Relaxed structures from a DFT study of the Si vacancy at the Si core of the Lomer edge dislocation in SiC (F-43m)

They can include metastable forms and reference structures, such as a clean host or a free molecule. Learned potentials proposed many of the starting structures, and made any amorphous part.

The defect in the perfect supercell (C288Si287, charge +2), relaxed in r2SCAN:
575
Lattice="16.0065 -15.0911 0 16.0065 15.0911 0 0 0 12.3218" pbc="T T T"
C 16.008 -13.204 0
Si 17.785 -12.577 0
C 12.447 -10.696 0
C 17.78 -10.691 0
Si 14.224 -10.062 0
Si 19.554 -10.067 0.002
C 8.892 -8.181 0
C 14.223 -8.176 0
C 19.549 -8.179 0.001
Si 21.313 -7.562 0.01
Si 10.669 -7.548 0
Si 15.998 -7.546 0.001
C 10.67 -5.66 0
C 16.001 -5.659 0.001
Si 7.116 -5.033 0
Si 12.446 -5.029 0
Si 17.772 -5.03 0.002
Si 23.053 -5.045 0.024
C 7.116 -3.144 0
C 12.448 -3.141 0
C 17.784 -3.145 0
C 28.479 -3.134 0.005
Si 3.566 -2.515 0
Si 8.894 -2.515 0
Si 14.225 -2.512 0.001
Si 19.556 -2.515 0
C 3.561 -0.628 0
C 8.893 -0.625 0
C 14.226 -0.624 0.001
C 19.564 -0.633 -0.001
C 30.242 -0.626 0.001
Si 0.01 0.004 0.001
Si 5.34 -0.001 0
Si 10.67 0.004 0
Si 16.004 0.003 0.001
Si 26.683 -0.012 0.001
C 5.337 1.89 0
C 10.669 1.897 -0.001
C 16.005 1.889 0.001
C 21.344 1.876 -0.001
Si 7.114 2.515 0
Si 12.449 2.521 0.001
Si 17.785 2.515 0.001
Si 28.456 2.511 0.001
C 12.447 4.413 0
C 17.785 4.401 0.001
C 23.123 4.389 -0.001
Si 14.231 5.032 0
Si 19.565 5.027 0
Si 24.899 5.024 -0.001
C 14.23 6.922 0.001
C 19.564 6.913 0.001
Si 16.015 7.545 0.001
Si 21.345 7.541 0
C 16.013 9.434 0.002
C 21.344 9.428 0
Si 17.797 10.061 0.002
C 17.791 11.947 0.001
Si 14.258 12.589 0.004
Si 15.119 -12.574 1.541
C 15.115 -10.69 1.54
C 20.45 -10.689 1.54
Si 11.559 -10.063 1.54
Si 16.891 -10.062 1.541
C 11.558 -8.177 1.54
C 16.89 -8.175 1.541
C 22.227 -8.172 1.538
Si 13.335 -7.545 1.541
Si 18.662 -7.549 1.544
Si 24 -7.549 1.543
C 8.004 -5.662 1.54
C 13.336 -5.658 1.541
C 18.67 -5.662 1.54
C 24.019 -5.664 1.498
Si 9.781 -5.031 1.54
Si 15.111 -5.028 1.541
Si 25.788 -4.995 1.482
C 20.459 -3.151 1.535
C 4.45 -3.146 1.541
C 9.782 -3.142 1.54
C 15.116 -3.141 1.541
C 25.802 -3.139 1.546
Si 6.229 -2.516 1.54
Si 11.559 -2.512 1.54
Si 16.892 -2.513 1.541
Si 22.233 -2.529 1.542
Si 27.584 -2.504 1.548
C 0.894 -0.628 1.54
C 6.227 -0.627 1.54
C 11.559 -0.622 1.54
C 16.896 -0.627 1.541
C 22.241 -0.65 1.53
C 27.574 -0.63 1.54
Si 2.674 0 1.541
Si 8.005 0.001 1.54
Si 13.337 0.006 1.541
Si 18.672 0 1.54
Si 24.021 -0.026 1.531
Si 29.354 0.005 1.542
C 2.669 1.887 1.54
C 8.003 1.894 1.539
C 13.336 1.896 1.541
C 18.675 1.884 1.541
C 24.017 1.862 1.532
C 29.347 1.886 1.54
Si 4.446 2.513 1.541
Si 9.779 2.524 1.537
Si 15.116 2.519 1.541
Si 20.454 2.51 1.54
Si 25.791 2.508 1.539
C 9.774 4.425 1.533
C 15.115 4.407 1.542
C 20.454 4.395 1.54
C 25.789 4.392 1.539
Si 6.218 5.027 1.543
Si 16.897 5.03 1.541
Si 22.233 5.023 1.539
Si 11.551 5.055 1.526
C 16.895 6.918 1.542
C 22.232 6.909 1.54
C 11.537 6.967 1.508
Si 18.678 7.543 1.542
Si 24.01 7.542 1.54
Si 13.335 7.553 1.532
C 13.322 9.44 1.529
C 18.676 9.43 1.542
Si 15.124 10.068 1.536
Si 20.457 10.058 1.541
C 15.126 11.95 1.542
Si 16.908 12.579 1.542
Si 20.437 -5.03 1.551
C 10.662 9.444 3.042
C 16.008 -13.204 3.08
Si 17.786 -12.576 3.081
C 12.449 -10.691 3.08
C 17.784 -10.689 3.08
Si 14.226 -10.06 3.081
Si 19.559 -10.063 3.081
C 8.893 -8.18 3.08
C 14.225 -8.174 3.081
C 19.561 -8.174 3.08
Si 21.335 -7.551 3.083
Si 10.67 -7.547 3.08
Si 16.001 -7.545 3.081
C 10.67 -5.659 3.08
C 16.005 -5.658 3.081
C 21.347 -5.662 3.076
Si 7.116 -5.033 3.081
Si 12.447 -5.028 3.081
Si 17.779 -5.029 3.083
Si 23.116 -5.026 3.079
C 23.13 -3.151 3.076
C 7.116 -3.145 3.08
C 12.449 -3.139 3.081
C 17.788 -3.144 3.08
C 28.462 -3.14 3.081
Si 3.563 -2.517 3.081
Si 8.894 -2.514 3.08
Si 14.225 -2.51 3.081
Si 19.562 -2.515 3.081
Si 24.906 -2.512 3.085
C 3.56 -0.629 3.081
C 8.893 -0.624 3.08
C 14.226 -0.621 3.082
C 19.568 -0.634 3.079
C 24.907 -0.636 3.079
C 30.24 -0.627 3.081
Si 0.007 0.003 3.081
Si 5.338 -0.001 3.081
Si 10.669 0.007 3.079
Si 16.005 0.004 3.081
Si 21.346 -0.009 3.078
Si 26.684 0.003 3.082
C 5.336 1.887 3.08
C 10.667 1.901 3.078
C 16.005 1.891 3.082
C 21.348 1.874 3.077
C 26.681 1.883 3.08
Si 7.112 2.515 3.081
Si 12.444 2.53 3.077
Si 17.785 2.515 3.081
Si 23.126 2.503 3.077
Si 28.459 2.517 3.081
C 7.111 4.405 3.08
C 12.437 4.428 3.073
C 17.784 4.401 3.082
C 23.124 4.389 3.078
Si 8.885 5.035 3.081
Si 14.223 5.039 3.079
Si 19.565 5.026 3.081
Si 24.901 5.025 3.079
C 8.886 6.926 3.076
C 14.216 6.928 3.077
C 19.563 6.912 3.082
Si 16.003 7.547 3.079
Si 21.344 7.54 3.081
Si 10.662 7.559 3.07
C 15.998 9.434 3.079
C 21.343 9.427 3.081
Si 12.447 10.071 3.077
Si 17.787 10.061 3.08
C 17.789 11.947 3.081
Si 14.239 12.582 3.083
Si 15.12 -12.574 4.621
C 15.117 -10.689 4.621
C 20.451 -10.689 4.621
Si 11.56 -10.061 4.621
Si 16.893 -10.061 4.621
C 11.559 -8.175 4.621
C 16.894 -8.174 4.621
C 22.229 -8.173 4.621
Si 13.335 -7.544 4.621
Si 18.669 -7.547 4.621
Si 24.003 -7.548 4.621
C 8.004 -5.662 4.621
C 13.337 -5.657 4.621
C 18.677 -5.66 4.621
C 24.013 -5.66 4.621
Si 9.781 -5.03 4.621
Si 15.113 -5.027 4.621
Si 20.451 -5.031 4.62
Si 25.787 -5.021 4.621
C 4.449 -3.146 4.621
C 9.782 -3.142 4.621
C 15.118 -3.14 4.621
C 20.459 -3.148 4.621
C 25.795 -3.144 4.62
Si 6.228 -2.517 4.621
Si 11.559 -2.51 4.621
Si 16.894 -2.513 4.621
Si 22.232 -2.517 4.62
Si 27.576 -2.508 4.621
C 0.893 -0.629 4.621
C 6.226 -0.628 4.621
C 11.558 -0.619 4.621
C 16.898 -0.627 4.621
C 22.239 -0.638 4.621
C 27.572 -0.629 4.621
Si 2.672 -0.001 4.621
Si 8.004 0.001 4.621
Si 13.335 0.011 4.621
Si 18.675 -0.001 4.621
Si 24.015 -0.002 4.621
Si 29.352 0.004 4.621
C 2.669 1.887 4.621
C 8.002 1.891 4.621
C 13.332 1.904 4.621
C 18.677 1.883 4.621
C 24.015 1.878 4.621
C 29.348 1.887 4.621
Si 4.446 2.513 4.621
Si 9.778 2.522 4.621
Si 15.114 2.522 4.621
Si 20.457 2.507 4.621
Si 25.792 2.514 4.621
C 9.775 4.413 4.621
C 15.11 4.411 4.621
C 20.456 4.392 4.621
C 25.79 4.397 4.621
Si 6.219 5.027 4.621
Si 11.551 5.046 4.621
Si 16.893 5.032 4.621
Si 22.235 5.02 4.621
C 11.546 6.937 4.621
C 16.889 6.919 4.621
C 22.233 6.908 4.621
Si 18.674 7.543 4.621
Si 24.011 7.541 4.621
Si 13.331 7.553 4.621
C 13.326 9.44 4.621
C 18.67 9.43 4.621
Si 15.114 10.066 4.621
Si 20.454 10.057 4.621
C 15.121 11.949 4.621
Si 16.903 12.577 4.621
C 16.008 -13.204 6.161
Si 17.786 -12.576 6.16
C 12.449 -10.691 6.161
C 17.784 -10.689 6.161
Si 14.226 -10.06 6.16
Si 19.559 -10.063 6.16
C 8.893 -8.18 6.161
C 14.225 -8.174 6.16
C 19.561 -8.174 6.161
Si 21.335 -7.551 6.159
Si 10.67 -7.547 6.161
Si 16.001 -7.545 6.16
C 10.67 -5.659 6.161
C 16.005 -5.658 6.16
C 21.347 -5.662 6.166
Si 7.116 -5.033 6.16
Si 12.447 -5.028 6.16
Si 17.779 -5.029 6.159
Si 23.116 -5.026 6.162
C 23.13 -3.151 6.165
C 7.116 -3.145 6.161
C 12.449 -3.139 6.16
C 17.788 -3.144 6.161
C 28.462 -3.14 6.16
Si 3.563 -2.517 6.16
Si 8.894 -2.514 6.161
Si 14.225 -2.51 6.16
Si 19.562 -2.515 6.16
Si 24.906 -2.512 6.156
C 3.56 -0.629 6.161
C 8.893 -0.624 6.161
C 14.226 -0.621 6.16
C 19.568 -0.634 6.162
C 24.907 -0.636 6.162
C 30.24 -0.627 6.161
Si 0.007 0.003 6.16
Si 5.338 -0.001 6.16
Si 10.669 0.007 6.162
Si 16.005 0.004 6.16
Si 21.346 -0.009 6.163
Si 26.684 0.003 6.159
C 5.336 1.887 6.161
C 10.667 1.901 6.163
C 16.005 1.891 6.16
C 21.348 1.874 6.164
C 26.681 1.883 6.161
Si 7.112 2.515 6.16
Si 12.444 2.53 6.164
Si 17.785 2.515 6.16
Si 23.126 2.503 6.165
Si 28.459 2.517 6.16
C 7.111 4.406 6.162
C 12.437 4.428 6.168
C 17.784 4.401 6.16
C 23.124 4.389 6.163
Si 8.885 5.035 6.161
Si 14.223 5.039 6.163
Si 19.565 5.026 6.16
Si 24.901 5.025 6.162
C 8.886 6.926 6.166
C 14.216 6.928 6.165
C 19.563 6.912 6.16
Si 16.003 7.547 6.162
Si 21.344 7.54 6.16
Si 10.662 7.559 6.172
C 10.662 9.444 6.2
C 15.998 9.434 6.162
C 21.343 9.427 6.16
Si 12.447 10.071 6.165
Si 17.787 10.061 6.161
C 17.789 11.946 6.16
Si 14.239 12.582 6.159
Si 15.119 -12.574 7.7
C 15.115 -10.69 7.701
C 20.45 -10.689 7.702
Si 11.559 -10.063 7.701
Si 16.891 -10.062 7.7
C 11.558 -8.177 7.701
C 16.89 -8.175 7.7
C 22.227 -8.172 7.704
Si 13.335 -7.545 7.7
Si 18.662 -7.549 7.698
Si 24 -7.549 7.698
C 8.004 -5.662 7.701
C 13.336 -5.658 7.7
C 18.67 -5.662 7.702
C 24.02 -5.664 7.743
Si 9.781 -5.031 7.701
Si 15.111 -5.028 7.7
Si 20.437 -5.03 7.69
C 20.459 -3.151 7.706
C 4.45 -3.146 7.7
C 9.782 -3.142 7.701
C 15.116 -3.141 7.7
C 25.802 -3.139 7.695
Si 6.229 -2.516 7.701
Si 11.559 -2.512 7.701
Si 16.892 -2.513 7.7
Si 22.233 -2.528 7.699
Si 27.584 -2.504 7.693
C 0.894 -0.628 7.701
C 6.227 -0.627 7.701
C 11.559 -0.622 7.701
C 16.896 -0.627 7.7
C 22.241 -0.649 7.711
C 27.574 -0.63 7.701
Si 2.674 0 7.7
Si 8.005 0.001 7.701
Si 13.337 0.006 7.7
Si 18.672 0 7.701
Si 24.021 -0.026 7.71
Si 29.354 0.005 7.699
C 2.669 1.887 7.701
C 8.003 1.894 7.702
C 13.336 1.896 7.7
C 18.675 1.884 7.701
C 24.017 1.862 7.709
C 29.347 1.886 7.701
Si 4.446 2.513 7.7
Si 9.779 2.524 7.705
Si 15.116 2.519 7.7
Si 20.454 2.51 7.702
Si 25.791 2.508 7.703
C 9.774 4.426 7.709
C 15.115 4.407 7.7
C 20.454 4.395 7.701
C 25.789 4.392 7.702
Si 6.218 5.027 7.698
Si 16.897 5.03 7.7
Si 22.233 5.023 7.702
Si 11.551 5.055 7.716
C 16.895 6.918 7.699
C 22.232 6.909 7.701
C 11.537 6.967 7.734
Si 18.678 7.543 7.7
Si 24.01 7.542 7.701
Si 13.335 7.553 7.71
C 13.322 9.44 7.712
C 18.676 9.43 7.699
Si 15.124 10.068 7.706
Si 20.457 10.058 7.7
C 15.126 11.95 7.699
Si 16.908 12.579 7.699
Si 25.788 -4.995 7.759
C 16.008 -13.204 9.241
Si 17.785 -12.577 9.241
C 12.447 -10.696 9.242
C 17.781 -10.691 9.241
Si 14.224 -10.062 9.241
Si 19.554 -10.067 9.239
C 8.892 -8.181 9.242
C 14.223 -8.176 9.241
C 19.549 -8.179 9.24
Si 21.313 -7.562 9.231
Si 10.669 -7.548 9.241
Si 15.998 -7.546 9.24
C 10.67 -5.66 9.241
C 16.001 -5.659 9.24
Si 7.116 -5.033 9.241
Si 12.446 -5.029 9.241
Si 17.772 -5.03 9.24
Si 23.053 -5.043 9.216
C 7.116 -3.144 9.241
C 12.448 -3.141 9.241
C 17.784 -3.145 9.241
C 28.479 -3.134 9.236
Si 24.936 -2.582 9.247
Si 3.566 -2.515 9.241
Si 8.894 -2.515 9.241
Si 14.225 -2.512 9.241
Si 19.556 -2.515 9.241
C 3.561 -0.628 9.241
C 8.893 -0.625 9.241
C 14.226 -0.624 9.241
C 19.564 -0.633 9.242
C 30.242 -0.626 9.24
Si 0.01 0.004 9.241
Si 5.34 -0.001 9.241
Si 10.67 0.004 9.241
Si 16.004 0.003 9.241
Si 21.341 -0.006 9.243
Si 26.683 -0.012 9.24
C 5.337 1.89 9.241
C 10.669 1.897 9.242
C 16.005 1.889 9.241
C 21.345 1.876 9.242
C 26.678 1.87 9.243
Si 7.114 2.515 9.241
Si 12.449 2.521 9.241
Si 17.785 2.515 9.241
Si 23.123 2.503 9.244
Si 28.456 2.511 9.241
C 7.112 4.413 9.243
C 12.447 4.413 9.242
C 17.785 4.401 9.241
C 23.123 4.389 9.242
Si 14.231 5.032 9.241
Si 19.565 5.027 9.241
Si 24.899 5.024 9.242
C 14.23 6.922 9.241
C 19.564 6.913 9.241
Si 16.015 7.545 9.24
Si 21.345 7.541 9.241
C 16.013 9.434 9.239
C 21.344 9.428 9.241
Si 17.797 10.061 9.239
C 17.791 11.947 9.241
Si 14.258 12.589 9.237
C 21.318 -5.675 9.251
C 23.143 -3.183 9.273
C 24.918 -0.688 9.263
Si 8.886 5.036 9.251
C 8.881 6.969 9.26
Si 10.666 7.591 9.302
Si 12.499 10.093 9.264
C 10.61 9.547 9.46
Si 15.118 -12.578 10.781
C 15.113 -10.693 10.781
C 20.447 -10.689 10.782
Si 11.558 -10.065 10.781
Si 16.889 -10.064 10.781
C 11.558 -8.178 10.781
C 16.887 -8.177 10.781
C 22.199 -8.171 10.781
Si 18.658 -7.551 10.782
Si 23.951 -7.586 10.782
Si 13.334 -7.546 10.781
C 8.004 -5.662 10.781
C 13.336 -5.659 10.781
C 18.66 -5.663 10.781
Si 9.781 -5.031 10.781
Si 15.11 -5.029 10.781
Si 20.419 -5.03 10.782
C 26.236 -4.871 10.781
C 25.857 -3.392 10.781
C 20.453 -3.151 10.781
C 4.45 -3.145 10.781
C 9.782 -3.143 10.781
C 15.115 -3.142 10.781
Si 6.229 -2.516 10.781
Si 11.559 -2.513 10.781
Si 16.89 -2.513 10.782
Si 22.223 -2.52 10.782
Si 27.631 -2.521 10.781
C 27.564 -0.651 10.781
C 0.895 -0.627 10.781
C 6.228 -0.627 10.781
C 11.559 -0.623 10.782
C 16.895 -0.628 10.782
C 22.236 -0.645 10.782
Si 2.675 0 10.781
Si 8.005 0.001 10.781
Si 13.337 0.004 10.782
Si 18.671 0 10.782
Si 24.016 -0.024 10.781
Si 29.358 -0.004 10.782
C 2.669 1.887 10.781
C 8.004 1.894 10.782
C 13.337 1.894 10.782
C 18.674 1.884 10.782
C 24.015 1.862 10.782
C 29.343 1.878 10.781
Si 4.446 2.511 10.782
Si 9.781 2.518 10.782
Si 15.117 2.517 10.782
Si 20.453 2.51 10.782
Si 25.789 2.506 10.781
C 9.78 4.418 10.782
C 15.117 4.406 10.782
C 20.453 4.395 10.782
C 25.788 4.391 10.781
Si 6.214 5.015 10.782
Si 11.565 5.03 10.782
Si 16.898 5.03 10.782
Si 22.233 5.023 10.782
C 11.572 6.921 10.782
C 16.897 6.918 10.782
C 22.232 6.91 10.781
Si 13.357 7.544 10.782
Si 18.679 7.543 10.782
Si 24.01 7.542 10.781
C 13.362 9.437 10.782
C 18.677 9.431 10.782
Si 15.149 10.066 10.781
Si 20.459 10.059 10.781
C 15.128 11.95 10.781
Si 16.912 12.58 10.781
C 10.61 9.547 12.103
C 21.318 -5.676 12.313
C 23.143 -3.184 12.29
Si 24.936 -2.583 12.316
C 24.918 -0.688 12.3
Si 21.341 -0.006 12.32
C 26.678 1.87 12.32
Si 23.123 2.503 12.32
C 7.112 4.413 12.32
Si 8.886 5.036 12.312
C 8.881 6.969 12.304
Si 10.666 7.592 12.262
Si 12.499 10.093 12.3
